Ca6AlFeO2 (Fm-3m)

Ca6AlFeO2 was modelled from Ca3AlO (Pm-3m; itself a constructed crystal) by replacing 50% of the Al by Fe in an ordered pattern. Under r2SCAN, the cell relaxed in another spin state than its last run found. The relaxed state has a net moment of 4.0 μB per cell, against 3.3, and lies 0.010 eV per cell lower.

We optimised the atoms and lattice with plane-wave r2SCAN in VASP, keeping the symmetry. We then ran r2SCAN+SOC (VASP) on the result. For comparison we relaxed it with PBEsol (VASP).

Computing times, on virtual CPUs of a shared Intel Xeon server
Method | k-points | One run
r2SCAN (VASP) | 7×7×7 | 7.8 min on 16 CPUs
PBEsol (VASP) | 7×7×7 | 3.8 min on 4 CPUs
r2SCAN+SOC (VASP) | 7×7×7 | 16 min on 16 CPUs
r2SCAN-L (VASP) | 7×7×7 | 3.7 min on 16 CPUs
One run is the wall time to compute the 10-atom cell from scratch, at fixed geometry with those k-points, plus any analysis of its bands, orbitals and charges, which differs between methods.

r2SCAN: This metal's shear constants change too much with the k-mesh or smearing to give. r2SCAN tends to overstate a metal's moments. The spins were started parallel, and another order may lie lower.

The crystal is cubic (Fm-3m). Its primitive cell in extended XYZ format, in Å:
10
Lattice="4.8223 0 4.8223 0 4.8223 4.8223 0 -4.8223 4.8223" pbc="T T T"
O 2.411 -2.411 7.233
O 2.411 2.411 7.233
Fe 0 0 0
Al 0 0 4.822
Ca 0 2.411 2.411
Ca 0 -2.411 2.411
Ca 2.411 0 2.411
Ca 2.411 0 7.233
Ca 2.411 -2.411 4.822
Ca 2.411 2.411 4.822

At 0 K, the machine-learned potential PET-OMat-S finds no imaginary vibration in a supercell of 80 atoms. Its r2SCAN energy of mixing from Ca3AlO and Ca3FeO in the Pm-3m structure is +11 meV/atom.

Method | Formation energy (eV/atom) | Spin moment per atom (μB) | Volume per atom (Å³) | Bulk modulus (GPa)
r2SCAN | −1.134 | 0.33 | 22.43 | 53
PBEsol | −1.054 | 0.13 | 21.58 | n/a
r2SCAN+SOC | n/a | 0.40 | n/a | n/a

It has no band gap in r2SCAN, and the states at the Fermi level are mainly Fe d. With 9×9×9 k-points in place of 7×7×7, r2SCAN gives a spin moment per atom of 0.37 μB. The hybrid HSE06 in the program VASP has no result, as it failed a test of convergence. PBEsol+DMFT in the program w2dynamics has no result, as it moved more charge than its fixed density allows.